Relaxed surfaces of BaSiP2O8 (C2/m)

Miller indices refer to the conventional cell with roughly a = 7.8 Å, b = 5.0 Å, c = 7.6 Å, beta = 95.0°. A slab's termination, or an adsorbate's site, needn't be the most stable one. Unless it was free, the lattice is the bulk crystal's, which may come from another functional.

A (11-2) slab (4 Ba, 32 O, 8 P and 4 Si atoms), relaxed in r2SCAN:
48
Lattice="4.6691 0 0 -1.1626 11.1175 0 0 0 27.0032" pbc="T T F"
O 1.956 3.227 8.06
O 1.052 7.944 8.161
O 3.66 1.461 8.724
O 2.13 10.187 8.677
P 2.305 2.153 9.035
P 1.141 9.074 9.147
O 1.277 1.007 9.178
Ba 1.725 5.64 9.196
Si 4.53 0.076 9.287
O -0.273 9.761 9.338
O 2.504 2.861 10.416
O 1.525 8.532 10.537
O 3.961 5.882 10.753
O 4.148 0.059 10.931
O 1.112 4.515 11.687
O 0.61 2.075 11.774
P -0.296 5.094 11.995
Ba -0.846 8.661 11.968
Si 2.029 3.016 12.078
P 4.33 0.973 12.188
O 3.435 3.977 12.399
O 2.941 1.544 12.547
O -0.166 6.082 13.179
O 0.116 0.095 13.32
O 1.274 9.087 13.683
O 1.556 3.1 13.824
O 3.118 7.638 14.456
O 2.625 5.206 14.604
P 1.73 8.209 14.815
Si -0.639 6.167 14.925
Ba 2.236 0.521 15.035
P 1.687 4.088 15.009
O 0.78 7.108 15.229
O 0.278 4.668 15.316
O 1.912 9.124 16.072
O 2.099 3.3 16.251
O 4.535 0.65 16.466
O 3.555 6.321 16.587
Si 1.529 9.107 17.716
O 0.5 10.539 17.666
Ba -0.335 3.543 17.807
O 0.114 8.176 17.826
P 0.249 0.108 17.856
P 3.754 7.03 17.968
O 2.399 7.722 18.28
O 2.767 10.113 18.326
O 0.339 1.238 18.842
O -0.566 5.956 18.943

A (101) slab (4 Ba, 32 O, 8 P and 4 Si atoms), relaxed in r2SCAN:
48
Lattice="4.9738 0 0 0 11.4487 0 0 0 26.1322" pbc="T T F"
O 0 0.052 7.935
O 0 5.274 8.27
O 1.269 7.47 8.386
O 3.705 7.47 8.386
P 0 6.662 8.825
Si 2.487 8.441 9.116
Ba 0 2.737 9.164
P 0 10.643 9.155
O 1.296 9.739 9.309
O 3.678 9.739 9.309
O 0 0.094 10.414
O 0 6.674 10.378
O 2.487 2.518 10.531
O 2.487 7.824 10.652
O 1.226 4.574 11.045
O 3.747 4.574 11.045
P 2.487 3.763 11.426
Ba 2.487 11.2 11.603
Si 0 5.664 11.763
P 2.487 7.537 12.153
O 1.238 6.713 12.534
O 3.736 6.713 12.534
O 2.487 3.482 12.914
O 2.487 8.826 12.931
O 0 4.689 13.219
O 0 10.793 13.202
O 1.249 1.457 13.599
O 3.725 1.457 13.599
P 0 0.633 13.979
Si 2.487 2.507 14.369
Ba 0 8.419 14.529
P 0 4.408 14.706
O 1.261 3.596 15.087
O 3.713 3.596 15.087
O 0 0.346 15.48
O 0 5.653 15.601
O 2.487 8.076 15.718
O 2.487 1.497 15.754
O 1.191 9.88 16.823
O 3.782 9.88 16.823
Ba 2.487 5.433 16.968
P 2.487 8.976 16.977
Si 0 11.178 17.016
P 2.487 1.509 17.307
O 1.218 0.701 17.747
O 3.756 0.701 17.747
O 2.487 2.897 17.862
O 2.487 8.118 18.197

A (201) slab (6 Ba, 48 O, 12 P and 6 Si atoms), relaxed in r2SCAN:
72
Lattice="9.2429 0 0 -2.6765 9.5808 0 0 0 26.0552" pbc="T T F"
O 6.197 9.324 7.69
O -1.021 4.835 7.809
Ba 1.564 5.62 8.309
P 6.269 9.561 9.133
O 5.711 0.303 9.216
O 4.958 2.618 9.206
P 7.763 4.826 9.231
O 4.495 5.13 9.179
O 3.704 7.404 9.152
O 6.741 6.021 9.528
O 7.964 1.201 9.588
O 2.655 3.57 9.63
O 1.381 7.986 9.559
Si 6.405 1.838 9.725
O 7.174 3.469 9.731
O 0.99 0.385 9.841
Si 5.163 6.671 9.761
P 2.773 8.5 9.846
P 4.135 3.766 9.876
O 5.854 8.235 9.963
O -0.282 5.151 10.151
Ba 0.613 2.678 11.226
Ba -0.814 7.778 11.193
O 6.107 1.688 11.333
O 4.761 6.41 11.329
O 3.128 8.56 11.334
O 4.53 3.814 11.354
O 3.097 2.251 12.639
O 2.577 4.666 12.612
O 1.645 7.003 12.615
O 1.158 9.413 12.585
P 6.439 1.754 12.818
P 5.119 6.59 12.809
O 1.449 0.438 12.956
Si 4.023 3.732 13.04
O 0.14 5.044 13.035
O 6.496 7.139 13.02
Si 2.613 8.451 13.015
O 7.863 2.163 13.1
P 2.873 0.847 13.237
P 1.517 5.592 13.246
O 6.215 0.35 13.417
O 4.991 5.18 13.441
O 4.059 7.517 13.443
O 5.477 2.769 13.47
O 3.205 0.914 14.722
O 3.507 3.623 14.721
O 1.875 5.772 14.727
O 2.105 8.369 14.701
Ba 6.023 9.505 14.829
Ba 7.45 4.404 14.862
O 6.918 7.031 15.904
O 0.782 3.948 16.092
O 8.322 2.216 16.214
P 3.863 3.683 16.21
P 2.501 8.416 16.179
Si 2.907 0.764 16.33
Si 1.473 5.511 16.294
O -0.539 8.714 16.324
O 3.98 8.612 16.426
O 1.348 1.401 16.468
O 5.254 4.196 16.496
O -0.105 6.162 16.527
O 3.602 2.299 16.839
P -1.127 7.356 16.825
O 1.677 9.564 16.849
P 0.367 2.621 16.922
O 2.931 4.778 16.903
O 2.141 7.052 16.876
Ba 5.072 6.562 17.746
O -1.586 7.348 18.247
O 0.439 2.858 18.366
